Relaxed structures from a DFT study of the reaction N-H* + Zr(NMe2)4 → N-Zr(NMe2)3* + HNMe2 (first ligand exchange) on β-Si3N4(0001) with 6.0 NH2 and 6.0 NH per nm²

They can include metastable forms and reference structures, such as a clean host or a free molecule. Learned potentials proposed many of the starting structures, and made any amorphous part.

A slab (C6H62N72Si45Zr), relaxed in r2SCAN+rVV10 with the first 60 atoms held:
186
Lattice="13.1581 0 0 -6.5791 11.3953 0 0 0 27.5" pbc="T T F"
H 10.907 0.976 6
H 6.859 1.361 6
H 1.971 1.461 6
H 4.328 4.775 6
H 0.28 5.159 6
H 8.55 5.26 6
H -2.251 8.573 6
H 6.859 8.958 6
H 1.971 9.058 6
H 4.546 1.866 6.36
H -0.657 2.727 6.36
H 9.269 3.005 6.359
H -2.033 5.664 6.36
H 5.922 6.525 6.36
H 2.689 6.803 6.359
H 4.546 9.463 6.36
H -0.657 10.323 6.36
H -3.89 10.602 6.359
N 8.772 0 7.197
Si 10.487 0.212 7.197
Si 7.731 1.379 7.197
Si 1.52 2.207 7.197
N -0.203 2.392 7.197
N 4.609 2.426 7.197
N 8.752 2.779 7.197
N 2.193 3.798 7.197
Si 3.908 4.011 7.197
Si 1.152 5.177 7.197
Si 8.099 6.006 7.197
N -1.97 6.225 7.197
N 6.376 6.191 7.197
N 2.173 6.577 7.197
N -4.386 7.597 7.197
Si -2.672 7.809 7.197
Si 7.731 8.975 7.197
Si 1.52 9.804 7.197
N -0.203 9.989 7.197
N 4.609 10.023 7.197
N -4.406 10.375 7.197
N 4.386 0 8.649
N 10.985 1.02 8.649
N 1.97 1.372 8.649
N 6.783 1.406 8.649
Si 5.059 1.591 8.649
Si -1.152 2.42 8.649
Si 9.251 3.586 8.649
N -2.193 3.799 8.649
N 4.406 4.818 8.649
N 0.203 5.205 8.649
N 8.549 5.171 8.649
Si -1.52 5.389 8.649
Si 5.427 6.218 8.649
Si 2.672 7.384 8.649
N 4.386 7.597 8.649
N -2.173 8.617 8.649
N 1.97 8.969 8.649
N 6.782 9.003 8.649
Si 5.059 9.188 8.649
Si -1.152 10.017 8.649
Si -3.908 11.183 8.649
Si 10.491 0.197 10.099
Si 7.741 1.388 10.1
Si 1.508 2.212 10.093
N -0.217 2.389 10.091
N 4.614 2.413 10.098
N 8.757 2.795 10.095
N 2.192 3.8 10.131
Si 3.912 4.003 10.101
Si 1.158 5.193 10.107
Si 8.085 6.009 10.101
N -1.959 6.211 10.098
N 6.36 6.192 10.094
N 2.181 6.593 10.097
N -4.386 7.599 10.129
Si -2.665 7.796 10.103
Si 7.738 8.988 10.104
Si 1.507 9.803 10.102
N -0.218 9.986 10.094
N 4.619 10.01 10.095
N -4.398 10.391 10.098
N 2.193 11.394 10.124
N 10.98 1.005 11.549
N 1.968 1.382 11.546
Si 5.079 1.578 11.549
Si -1.174 2.406 11.542
N 4.402 4.811 11.549
N 6.798 1.406 11.554
Si 9.245 3.61 11.555
N -2.194 3.801 11.649
N 0.221 5.212 11.559
N 8.535 5.183 11.556
Si -1.496 5.388 11.563
Si 5.416 6.212 11.556
Si 2.664 7.4 11.563
N -2.171 8.599 11.558
N 1.953 8.976 11.557
N 6.799 9.024 11.561
Si 5.077 9.188 11.56
Si -1.16 9.998 11.555
Si -3.907 11.197 11.559
N -2.189 11.388 11.648
N 4.385 7.601 11.654
N -0.164 2.398 12.917
N 4.575 2.459 12.922
N 8.742 2.738 12.937
N 6.428 6.228 12.933
N -2.002 6.255 12.946
N 2.16 6.533 12.948
N -0.154 10.009 12.938
N 4.571 10.061 12.94
Si 10.48 0.235 13.021
Si 7.732 1.365 13.012
Si 1.527 2.232 12.977
Si 3.92 4.035 13.021
Si 8.123 6.019 13.02
Si -2.673 7.825 13.027
Si 7.725 8.974 13.028
Si 1.542 9.804 13.023
N -4.414 10.352 12.956
Si 1.126 5.172 13.052
N 8.771 0 13.175
N 2.21 3.802 13.19
N -4.381 7.611 13.182
H 9.5 2.686 13.617
H -0.517 3.066 13.603
H -2.394 5.627 13.645
H 2.902 6.499 13.646
H 6.084 6.902 13.617
H 4.163 9.43 13.629
H -3.665 10.303 13.645
H -0.539 10.621 13.651
H 4.694 1.923 13.771
N 10.869 1.144 14.428
N 4.37 4.9 14.429
N 8.687 5.193 14.429
N -2.236 8.728 14.439
N 6.727 8.897 14.435
N 2.108 8.987 14.432
N 6.749 1.349 14.453
N 0.273 4.968 14.504
H 5.34 5.157 14.533
N 1.817 1.542 14.565
H 8.391 4.238 14.57
H 1.81 8.037 14.597
H -1.246 8.849 14.605
H 6.057 9.637 14.587
H 1.34 0.653 14.691
H 11.805 1.422 14.687
H -0.475 5.617 14.712
H 2.798 1.377 14.763
H 6.394 2.248 14.754
H 7.214 0.906 15.235
H 10.327 0.9 15.243
H 3.991 4.479 15.274
H 8.638 5.727 15.285
H -2.691 8.393 15.278
H 7.207 8.649 15.288
H 2.115 9.528 15.285
Zr 1.141 3.668 15.97
H 0.525 6.888 16.123
H 4.688 2.027 16.492
N -0.319 2.397 16.728
H -1.757 3.929 16.722
H 3.116 1.248 16.756
H 12.304 0.35 16.893
H 10.725 2.302 16.857
N 3.061 3.362 16.869
H 0.879 0.692 17.008
C 3.737 2.095 17.054
C -1.59 2.942 17.16
H 4.854 4.465 17.205
C 0.529 6.61 17.177
C -0.111 1.074 17.269
N 0.751 5.195 17.333
H 3.343 5.367 17.44
C 3.812 4.39 17.567
H -0.433 6.925 17.619
H 1.309 7.206 17.681
H 3.994 1.936 18.113
H -1.64 3.043 18.255
H -0.186 1.065 18.368
H 3.877 4.175 18.645
C 0.755 4.849 18.741
H 0.923 3.778 18.88
H -0.2 5.109 19.223
H 1.546 5.383 19.291

A slab (C6H62N72Si45Zr), relaxed in r2SCAN+rVV10 with the first 60 atoms held:
186
Lattice="13.1581 0 0 -6.5791 11.3953 0 0 0 27.5" pbc="T T F"
H 10.907 0.976 6
H 6.859 1.361 6
H 1.971 1.461 6
H 4.328 4.775 6
H 0.28 5.159 6
H 8.55 5.26 6
H -2.251 8.573 6
H 6.859 8.958 6
H 1.971 9.058 6
H 4.546 1.866 6.36
H -0.657 2.727 6.36
H 9.269 3.005 6.359
H -2.033 5.664 6.36
H 5.922 6.525 6.36
H 2.689 6.803 6.359
H 4.546 9.463 6.36
H -0.657 10.323 6.36
H -3.89 10.602 6.359
N 8.772 0 7.197
Si 10.487 0.212 7.197
Si 7.731 1.379 7.197
Si 1.52 2.207 7.197
N -0.203 2.392 7.197
N 4.609 2.426 7.197
N 8.752 2.779 7.197
N 2.193 3.798 7.197
Si 3.908 4.011 7.197
Si 1.152 5.177 7.197
Si 8.099 6.006 7.197
N -1.97 6.225 7.197
N 6.376 6.191 7.197
N 2.173 6.577 7.197
N -4.386 7.597 7.197
Si -2.672 7.809 7.197
Si 7.731 8.975 7.197
Si 1.52 9.804 7.197
N -0.203 9.989 7.197
N 4.609 10.023 7.197
N -4.406 10.375 7.197
N 4.386 0 8.649
N 10.985 1.02 8.649
N 1.97 1.372 8.649
N 6.783 1.406 8.649
Si 5.059 1.591 8.649
Si -1.152 2.42 8.649
Si 9.251 3.586 8.649
N -2.193 3.799 8.649
N 4.406 4.818 8.649
N 0.203 5.205 8.649
N 8.549 5.171 8.649
Si -1.52 5.389 8.649
Si 5.427 6.218 8.649
Si 2.672 7.384 8.649
N 4.386 7.597 8.649
N -2.173 8.617 8.649
N 1.97 8.969 8.649
N 6.782 9.003 8.649
Si 5.059 9.188 8.649
Si -1.152 10.017 8.649
Si -3.908 11.183 8.649
N 8.769 0.001 10.128
Si 10.49 0.206 10.103
Si 7.739 1.392 10.098
Si 1.506 2.207 10.104
N -0.219 2.39 10.097
N 4.619 2.41 10.099
N 8.756 2.796 10.093
N 2.193 3.797 10.128
Si 3.913 3.997 10.102
Si 1.159 5.185 10.102
Si 8.085 6.008 10.101
N -1.959 6.213 10.095
N 6.359 6.188 10.095
N 2.181 6.588 10.093
N -4.386 7.597 10.123
Si -2.667 7.796 10.1
Si 7.74 8.986 10.101
Si 1.508 9.809 10.089
N -0.219 9.984 10.102
N 4.615 10.012 10.097
N -4.396 10.39 10.098
N 10.958 1.024 11.547
Si 9.253 3.611 11.549
N 1.974 8.976 11.53
N 1.96 1.381 11.558
N 6.797 1.404 11.551
Si 5.078 1.587 11.564
Si -1.167 2.406 11.56
N -2.188 3.805 11.649
N 4.404 4.801 11.556
N 0.218 5.216 11.556
N 8.534 5.181 11.553
Si -1.499 5.389 11.558
Si 5.415 6.201 11.556
Si 2.671 7.391 11.553
N -2.182 8.6 11.557
N 6.798 9 11.555
Si 5.079 9.183 11.552
Si -1.166 9.993 11.562
Si -3.911 11.202 11.56
N 4.389 7.594 11.655
N -2.186 11.39 11.669
N -0.167 2.38 12.945
N 4.581 2.462 12.943
N 8.746 2.746 12.925
N 6.421 6.204 12.939
N -2.008 6.259 12.94
N 2.162 6.532 12.939
N 4.589 10.085 12.913
N -4.42 10.33 12.94
Si 10.508 0.266 13.048
Si 7.731 1.388 13.008
Si 1.531 2.203 13.029
Si 3.893 4.024 13.022
Si 1.138 5.16 13.026
Si 8.118 6 13.024
Si -2.69 7.822 13.022
Si 7.724 8.961 13.019
Si 1.552 9.802 12.976
N -0.146 9.945 12.95
N 2.188 3.797 13.179
N 8.764 7.595 13.179
N 2.182 11.391 13.183
H 9.481 2.684 13.63
H -2.409 5.623 13.628
H 2.906 6.484 13.634
H 6.047 6.836 13.643
H -3.685 10.32 13.644
H 4.215 1.838 13.66
H -0.541 2.983 13.675
H -0.568 10.447 13.722
H 4.737 9.587 13.781
N 2.106 1.386 14.44
N 4.324 4.932 14.432
N 0.146 5.089 14.436
N 8.682 5.184 14.431
N -2.266 8.716 14.443
H 3.004 8.701 14.449
N 6.953 1.462 14.532
N 6.742 8.927 14.453
N 2.062 9.079 14.485
H 1.751 0.458 14.617
N 10.675 0.972 14.561
H 8.397 4.233 14.61
H 5.306 5.097 14.599
H -0.519 5.83 14.6
H 6.363 2.262 14.715
H -1.293 8.794 14.697
H 1.472 8.299 14.754
H 6.344 9.797 14.782
H 11.572 1.296 14.898
H 6.579 0.637 14.99
H 7.183 8.456 15.231
H 2.074 1.947 15.281
H 3.86 4.63 15.278
H 0.619 4.818 15.286
H 8.719 5.727 15.282
H -2.815 8.474 15.257
Zr 2.573 11.302 15.807
H 10.008 2.998 15.917
H 4.611 7.975 16.627
H 0.721 8.706 16.601
H 2.85 8.16 16.703
N 3.917 9.977 16.71
N 0.641 10.816 16.69
H -0.905 9.366 16.859
H 5.335 0.365 17.003
C 9.824 2.804 16.974
H 6.017 9.964 17.003
H 11.83 0.171 17.057
C 3.791 8.58 17.056
C 0.167 9.509 17.087
H 6.762 1.417 17.176
N 9.436 1.433 17.185
H 9.049 3.508 17.326
C 5.116 10.517 17.32
C 6.384 0.409 17.351
H 10.746 3.057 17.528
H 3.825 8.43 18.147
H 0.265 9.351 18.175
H 6.352 0.247 18.44
H 5.082 10.447 18.419
C 9.268 1.166 18.597
H 8.968 0.128 18.763
H 8.501 1.814 19.051
H 10.203 1.342 19.153

A slab (C6H62N72Si45Zr), relaxed in r2SCAN+rVV10 with the first 60 atoms held:
186
Lattice="13.1581 0 0 -6.5791 11.3953 0 0 0 27.5" pbc="T T F"
H 10.907 0.976 6
H 6.859 1.361 6
H 1.971 1.461 6
H 4.328 4.775 6
H 0.28 5.159 6
H 8.55 5.26 6
H -2.251 8.573 6
H 6.859 8.958 6
H 1.971 9.058 6
H 4.546 1.866 6.36
H -0.657 2.727 6.36
H 9.269 3.005 6.359
H -2.033 5.664 6.36
H 5.922 6.525 6.36
H 2.689 6.803 6.359
H 4.546 9.463 6.36
H -0.657 10.323 6.36
H -3.89 10.602 6.359
N 8.772 0 7.197
Si 10.487 0.212 7.197
Si 7.731 1.379 7.197
Si 1.52 2.207 7.197
N -0.203 2.392 7.197
N 4.609 2.426 7.197
N 8.752 2.779 7.197
N 2.193 3.798 7.197
Si 3.908 4.011 7.197
Si 1.152 5.177 7.197
Si 8.099 6.006 7.197
N -1.97 6.225 7.197
N 6.376 6.191 7.197
N 2.173 6.577 7.197
N -4.386 7.597 7.197
Si -2.672 7.809 7.197
Si 7.731 8.975 7.197
Si 1.52 9.804 7.197
N -0.203 9.989 7.197
N 4.609 10.023 7.197
N -4.406 10.375 7.197
N 4.386 0 8.649
N 10.985 1.02 8.649
N 1.97 1.372 8.649
N 6.783 1.406 8.649
Si 5.059 1.591 8.649
Si -1.152 2.42 8.649
Si 9.251 3.586 8.649
N -2.193 3.799 8.649
N 4.406 4.818 8.649
N 0.203 5.205 8.649
N 8.549 5.171 8.649
Si -1.52 5.389 8.649
Si 5.427 6.218 8.649
Si 2.672 7.384 8.649
N 4.386 7.597 8.649
N -2.173 8.617 8.649
N 1.97 8.969 8.649
N 6.782 9.003 8.649
Si 5.059 9.188 8.649
Si -1.152 10.017 8.649
Si -3.908 11.183 8.649
Si 10.49 0.197 10.098
Si 7.738 1.386 10.092
Si 1.505 2.211 10.096
N -0.22 2.401 10.092
N 4.614 2.416 10.09
N 8.759 2.791 10.096
N 2.192 3.801 10.127
Si 3.912 3.999 10.1
Si 1.156 5.188 10.1
Si 8.091 6.006 10.103
N -1.957 6.217 10.102
N 6.363 6.189 10.097
N 2.186 6.584 10.096
N -4.376 7.594 10.129
Si -2.654 7.811 10.111
Si 7.742 8.977 10.097
Si 1.497 9.803 10.092
N -0.223 9.992 10.111
N 4.621 10.007 10.098
N -4.402 10.382 10.092
N 2.192 11.393 10.118
N 10.993 1.002 11.545
N 1.954 1.379 11.544
N 6.785 1.414 11.537
Si 5.065 1.577 11.543
Si -1.171 2.412 11.548
N 1.982 8.969 11.53
Si 5.084 9.171 11.549
Si -3.908 11.201 11.54
N 4.378 0.004 11.632
Si 9.234 3.592 11.567
N 4.42 4.788 11.56
N 0.211 5.215 11.554
N 8.529 5.17 11.559
Si -1.508 5.392 11.567
Si 5.422 6.197 11.561
Si 2.667 7.392 11.559
N -2.163 8.621 11.569
N 6.801 8.99 11.551
Si -1.126 10.028 11.633
N 10.954 3.803 11.663
N 4.389 7.585 11.663
N -0.174 2.399 12.927
N 4.547 2.423 12.947
N 8.727 2.706 12.949
N 6.422 6.203 12.949
N 4.615 10.057 12.935
N -4.426 10.334 12.922
Si 10.503 0.224 13.011
Si 7.731 1.305 12.976
Si 1.514 2.204 13
Si 3.9 4.01 13.018
Si 1.141 5.137 13.014
Si 8.119 6.007 13.019
N -2.004 6.266 12.968
N 2.16 6.519 12.954
Si -2.68 7.839 13.01
Si 7.725 8.96 13.017
Si 1.5 9.825 12.952
N -0.156 10.073 13.012
N 2.231 11.378 13.114
N 2.2 3.783 13.16
N 8.77 7.598 13.155
H 4.055 1.781 13.573
H 9.5 2.636 13.612
H -0.496 3.08 13.617
H -2.488 5.633 13.608
H 2.933 6.44 13.617
H 6.067 6.86 13.64
H 4.379 9.429 13.693
H -3.915 10.647 13.739
H 5.891 1.831 14.217
N 10.889 1.11 14.436
N 6.711 1.25 14.407
N 2.028 1.378 14.424
N 4.326 4.916 14.427
N 0.12 4.964 14.391
N 8.709 5.188 14.42
H -0.625 5.63 14.514
H 1.702 8.037 14.465
N -2.164 8.675 14.476
N 6.764 8.915 14.458
N 1.786 9.048 14.486
H 11.847 1.352 14.636
H 8.426 4.229 14.562
H 5.306 5.098 14.586
H 1.526 0.549 14.708
H 6.197 9.723 14.672
H -2.907 9.281 14.809
H 2.59 9.315 15.037
H 7.217 1.695 15.165
H 2.174 1.98 15.222
H -2.034 7.998 15.222
H 10.376 0.842 15.265
H 3.866 4.614 15.275
H 0.594 4.777 15.264
H 8.677 5.718 15.28
H 7.266 8.604 15.279
Zr -0.296 10.343 15.313
H -0.047 7.257 15.404
H 5.074 1.946 16.057
N -2.011 11.283 16.192
C -0.119 7.419 16.479
H -4.047 10.789 16.566
N 1.229 11.184 16.625
C 4.498 1.253 16.67
H 3.461 1.624 16.685
H 8.879 1.652 16.708
N -0.372 8.798 16.763
H -2.882 9.461 16.822
H 3.267 10.565 16.81
H -0.905 6.741 16.87
H 0.834 7.055 16.913
C -3.027 10.537 16.913
H 7.121 1.767 16.953
C 7.991 1.129 17.126
H 2.044 9.295 17.057
C 2.253 10.353 17.215
H 4.86 1.342 17.709
H -3.009 10.762 17.991
H 8.139 1.131 18.218
C -0.454 9.03 18.185
H 2.335 10.51 18.303
H -0.567 10.095 18.392
H -1.308 8.499 18.637
H 0.447 8.679 18.714

A slab (C6H62N72Si45Zr), relaxed in r2SCAN+rVV10 with the first 60 atoms held:
186
Lattice="13.1581 0 0 -6.5791 11.3953 0 0 0 27.5" pbc="T T F"
H 10.907 0.976 6
H 6.859 1.361 6
H 1.971 1.461 6
H 4.328 4.775 6
H 0.28 5.159 6
H 8.55 5.26 6
H -2.251 8.573 6
H 6.859 8.958 6
H 1.971 9.058 6
H 4.546 1.866 6.36
H -0.657 2.727 6.36
H 9.268 3.005 6.359
H -2.033 5.664 6.36
H 5.922 6.525 6.36
H 2.69 6.803 6.359
H 4.546 9.463 6.36
H -0.657 10.323 6.36
H -3.89 10.602 6.359
N 8.772 0 7.197
Si 10.487 0.212 7.197
Si 7.731 1.378 7.197
Si 1.52 2.207 7.197
N -0.203 2.392 7.197
N 4.609 2.426 7.197
N 8.752 2.779 7.197
N 2.193 3.798 7.197
Si 3.908 4.011 7.197
Si 1.152 5.177 7.197
Si 8.099 6.006 7.197
N -1.97 6.225 7.197
N 6.376 6.19 7.197
N 2.173 6.577 7.197
N -4.386 7.597 7.197
Si -2.672 7.809 7.197
Si 7.731 8.975 7.197
Si 1.52 9.804 7.197
N -0.203 9.989 7.197
N 4.609 10.023 7.197
N -4.406 10.375 7.197
N 4.386 0 8.649
N 10.985 1.02 8.649
N 1.97 1.372 8.649
N 6.782 1.406 8.649
Si 5.059 1.591 8.649
Si -1.152 2.42 8.649
Si 9.251 3.586 8.649
N -2.193 3.798 8.649
N 4.406 4.818 8.649
N 0.203 5.205 8.649
N 8.549 5.171 8.649
Si -1.52 5.39 8.649
Si 5.427 6.218 8.649
Si 2.672 7.384 8.649
N 4.386 7.597 8.649
N -2.173 8.617 8.649
N 1.97 8.969 8.649
N 6.782 9.003 8.649
Si 5.059 9.188 8.649
Si -1.152 10.017 8.649
Si -3.908 11.183 8.649
Si 10.491 0.197 10.099
Si 7.74 1.388 10.1
Si 1.508 2.212 10.094
N -0.218 2.389 10.091
N 4.613 2.413 10.098
N 8.757 2.795 10.096
N 2.192 3.8 10.131
Si 3.912 4.003 10.101
Si 1.157 5.193 10.107
Si 8.085 6.01 10.101
N -1.96 6.211 10.098
N 6.36 6.193 10.094
N 2.181 6.593 10.098
N -4.386 7.599 10.129
Si -2.665 7.796 10.103
Si 7.737 8.989 10.105
Si 1.507 9.803 10.103
N -0.218 9.986 10.095
N 4.618 10.01 10.096
N -4.399 10.392 10.098
N 2.193 11.394 10.124
N 10.98 1.005 11.55
N 1.968 1.383 11.547
Si 5.079 1.578 11.549
Si -1.174 2.406 11.542
N 4.403 4.811 11.549
N 6.797 1.406 11.555
Si 9.244 3.61 11.555
N -2.194 3.801 11.649
N 0.22 5.214 11.56
N 8.534 5.183 11.557
Si -1.497 5.388 11.563
Si 5.416 6.212 11.556
Si 2.664 7.4 11.565
N -2.171 8.599 11.558
N 1.953 8.976 11.558
N 6.798 9.024 11.561
Si 5.076 9.188 11.561
Si -1.161 9.998 11.555
Si -3.908 11.198 11.56
N -2.19 11.388 11.648
N 4.384 7.601 11.654
N -0.164 2.399 12.917
N 4.575 2.459 12.921
N 8.742 2.738 12.937
N 6.427 6.228 12.933
N -2.004 6.254 12.947
N 2.157 6.534 12.95
N -0.155 10.009 12.938
N 4.57 10.061 12.94
Si 10.479 0.235 13.021
Si 7.731 1.365 13.013
Si 1.527 2.236 12.978
Si 3.921 4.035 13.02
Si 8.122 6.02 13.02
Si -2.674 7.825 13.027
Si 7.724 8.975 13.029
Si 1.541 9.804 13.024
N -4.416 10.354 12.958
Si 1.126 5.171 13.052
N 8.77 0 13.176
N 2.212 3.805 13.181
N -4.382 7.612 13.183
H 9.5 2.687 13.618
H -0.515 3.072 13.599
H -2.404 5.626 13.642
H 2.901 6.5 13.647
H 6.082 6.899 13.619
H 4.162 9.43 13.629
H -3.666 10.304 13.647
H -0.539 10.622 13.651
H 4.697 1.924 13.771
N 10.871 1.144 14.426
N 4.369 4.897 14.43
N 8.687 5.194 14.429
N -2.236 8.728 14.44
N 6.726 8.897 14.436
N 2.104 8.987 14.434
N 6.747 1.352 14.453
N 0.268 4.96 14.501
H 5.339 5.15 14.543
N 1.814 1.554 14.571
H 8.391 4.24 14.573
H 1.805 8.037 14.597
H -1.246 8.85 14.606
H 6.058 9.639 14.589
H 1.347 0.66 14.698
H 11.809 1.42 14.677
H 6.391 2.252 14.749
H -0.492 5.599 14.696
H 2.796 1.4 14.773
H 7.214 0.916 15.238
H 10.338 0.894 15.246
H 3.974 4.487 15.274
H 8.641 5.73 15.284
H -2.691 8.392 15.278
H 7.208 8.65 15.289
H 2.105 9.528 15.287
Zr 1.112 3.674 15.991
H 0.453 6.889 16.118
H 4.727 2.156 16.529
H 3.18 1.312 16.74
H 12.381 0.306 16.839
N -0.314 2.377 16.769
H -1.778 3.88 16.85
H 10.73 2.236 16.874
N 3.043 3.421 16.876
H 0.94 0.705 17.004
C 3.76 2.178 17.066
C -1.599 2.87 17.222
H 4.798 4.574 17.235
C 0.45 6.614 17.174
C -0.068 1.041 17.259
N 0.674 5.2 17.338
H 3.262 5.437 17.44
C 3.754 4.475 17.581
H -0.515 6.928 17.608
H 1.225 7.215 17.682
H 3.995 2.014 18.129
H -1.656 2.897 18.322
H -0.164 0.985 18.355
H 3.806 4.268 18.661
C 0.664 4.862 18.748
H 0.843 3.793 18.895
H -0.301 5.111 19.217
H 1.441 5.409 19.305

A slab (C6H62N72Si45Zr), relaxed in r2SCAN+rVV10 with the first 60 atoms held:
186
Lattice="13.1581 0 0 -6.5791 11.3953 0 0 0 27.5" pbc="T T F"
H 10.907 0.976 6
H 6.859 1.361 6
H 1.971 1.461 6
H 4.328 4.775 6
H 0.28 5.159 6
H 8.55 5.26 6
H -2.251 8.573 6
H 6.859 8.958 6
H 1.971 9.058 6
H 4.546 1.866 6.36
H -0.657 2.727 6.36
H 9.268 3.005 6.359
H -2.033 5.664 6.36
H 5.922 6.525 6.36
H 2.69 6.803 6.359
H 4.546 9.463 6.36
H -0.657 10.323 6.36
H -3.89 10.602 6.359
N 8.772 0 7.197
Si 10.487 0.212 7.197
Si 7.731 1.378 7.197
Si 1.52 2.207 7.197
N -0.203 2.392 7.197
N 4.609 2.426 7.197
N 8.752 2.779 7.197
N 2.193 3.798 7.197
Si 3.908 4.011 7.197
Si 1.152 5.177 7.197
Si 8.099 6.006 7.197
N -1.97 6.225 7.197
N 6.376 6.19 7.197
N 2.173 6.577 7.197
N -4.386 7.597 7.197
Si -2.672 7.809 7.197
Si 7.731 8.975 7.197
Si 1.52 9.804 7.197
N -0.203 9.989 7.197
N 4.609 10.023 7.197
N -4.406 10.375 7.197
N 4.386 0 8.649
N 10.985 1.02 8.649
N 1.97 1.372 8.649
N 6.782 1.406 8.649
Si 5.059 1.591 8.649
Si -1.152 2.42 8.649
Si 9.251 3.586 8.649
N -2.193 3.798 8.649
N 4.406 4.818 8.649
N 0.203 5.205 8.649
N 8.549 5.171 8.649
Si -1.52 5.39 8.649
Si 5.427 6.218 8.649
Si 2.672 7.384 8.649
N 4.386 7.597 8.649
N -2.173 8.617 8.649
N 1.97 8.969 8.649
N 6.782 9.003 8.649
Si 5.059 9.188 8.649
Si -1.152 10.017 8.649
Si -3.908 11.183 8.649
N 8.774 0 10.132
Si 10.497 0.2 10.106
Si 7.741 1.387 10.094
Si 1.505 2.208 10.104
N -0.22 2.39 10.097
N 4.619 2.412 10.098
N 8.756 2.793 10.091
N 2.195 3.798 10.129
Si 3.915 3.999 10.105
Si 1.161 5.187 10.102
Si 8.083 6.009 10.099
N -1.959 6.213 10.096
N 6.359 6.189 10.095
N 2.183 6.589 10.094
N -4.388 7.598 10.124
Si -2.668 7.796 10.1
Si 7.736 8.987 10.103
Si 1.51 9.804 10.101
N -0.217 9.992 10.098
N 4.619 10.009 10.097
N -4.401 10.389 10.095
N 6.793 1.404 11.548
Si 9.249 3.612 11.542
N 8.538 5.182 11.55
N 1.964 8.975 11.55
Si -1.173 10.006 11.549
N 4.378 0 11.649
N 10.983 1.001 11.557
N 1.954 1.379 11.558
Si 5.072 1.584 11.56
Si -1.165 2.401 11.562
N -2.191 3.798 11.649
N 4.416 4.794 11.561
N 0.221 5.212 11.557
Si -1.497 5.383 11.555
Si 5.418 6.204 11.561
Si 2.671 7.397 11.556
N -2.181 8.604 11.554
N 6.796 9.015 11.557
Si 5.076 9.187 11.564
Si -3.919 11.2 11.555
N 4.39 7.596 11.654
N -0.16 2.407 12.945
N 8.739 2.742 12.918
N 6.427 6.207 12.94
N -2.002 6.253 12.937
N 2.18 6.513 12.933
N -0.158 10.003 12.922
N 4.579 10.058 12.948
N -4.413 10.323 12.938
Si 10.495 0.238 13.049
Si 7.75 1.361 12.98
Si 1.535 2.202 13.027
N 4.594 2.446 12.958
Si 3.909 4.017 13.029
Si 1.152 5.149 13.021
Si 8.122 6.001 13.021
Si -2.684 7.816 13.013
Si 7.72 8.957 13.023
Si 1.534 9.781 13.022
N 2.203 3.787 13.183
N -4.385 7.599 13.176
N 2.188 11.378 13.187
H 4.177 1.822 13.648
H 9.498 2.707 13.599
H -0.506 3.064 13.642
H -2.427 5.623 13.618
H 2.934 6.476 13.619
H 6.087 6.879 13.628
H 4.176 9.432 13.645
H -3.688 10.346 13.65
H -0.68 10.184 13.769
N 2.097 1.371 14.439
N 4.342 4.922 14.435
N 0.153 5.074 14.428
N 8.712 5.207 14.427
N 6.729 8.876 14.433
N 2.057 8.962 14.431
N 10.745 1.089 14.494
H 1.794 7.994 14.541
N -2.205 8.676 14.451
H 1.709 0.452 14.603
N 7.017 1.452 14.574
H 5.318 5.135 14.582
H -0.528 5.806 14.565
H 6.056 9.609 14.594
H 11.682 1.413 14.696
H 6.485 2.308 14.71
H 8.483 4.256 14.676
H -1.244 8.549 14.742
H 6.389 0.683 14.779
H 8.758 5.793 15.248
H -2.81 8.483 15.24
H 2.029 1.931 15.279
H 3.894 4.625 15.29
H 0.64 4.855 15.286
H 7.199 8.609 15.286
H 1.895 9.507 15.277
Zr 9.207 0.977 15.979
H 5.723 11.297 16.074
H -0.51 10.029 16.534
H 6.128 0.395 16.744
N 8.821 2.863 16.758
H 10.86 3.365 16.758
H 9.776 4.756 16.847
H 7.274 4.313 16.876
N 1.437 10.838 16.877
C 12.098 0.087 17.129
H 6.753 2.63 17.061
C 0.002 10.851 17.069
C 9.915 3.716 17.177
H 1.543 8.738 17.231
N 10.756 0.577 17.315
C 7.561 3.329 17.288
H 3.063 9.629 17.444
H -0.307 0.804 17.503
C 1.983 9.689 17.581
H 5.692 10.539 17.677
H -0.255 10.732 18.133
H 10.015 3.737 18.274
H 7.598 3.442 18.384
C 10.49 0.76 18.728
H 1.774 9.746 18.66
H 9.481 1.145 18.891
H 11.201 1.467 19.184
H 4 11.209 19.286
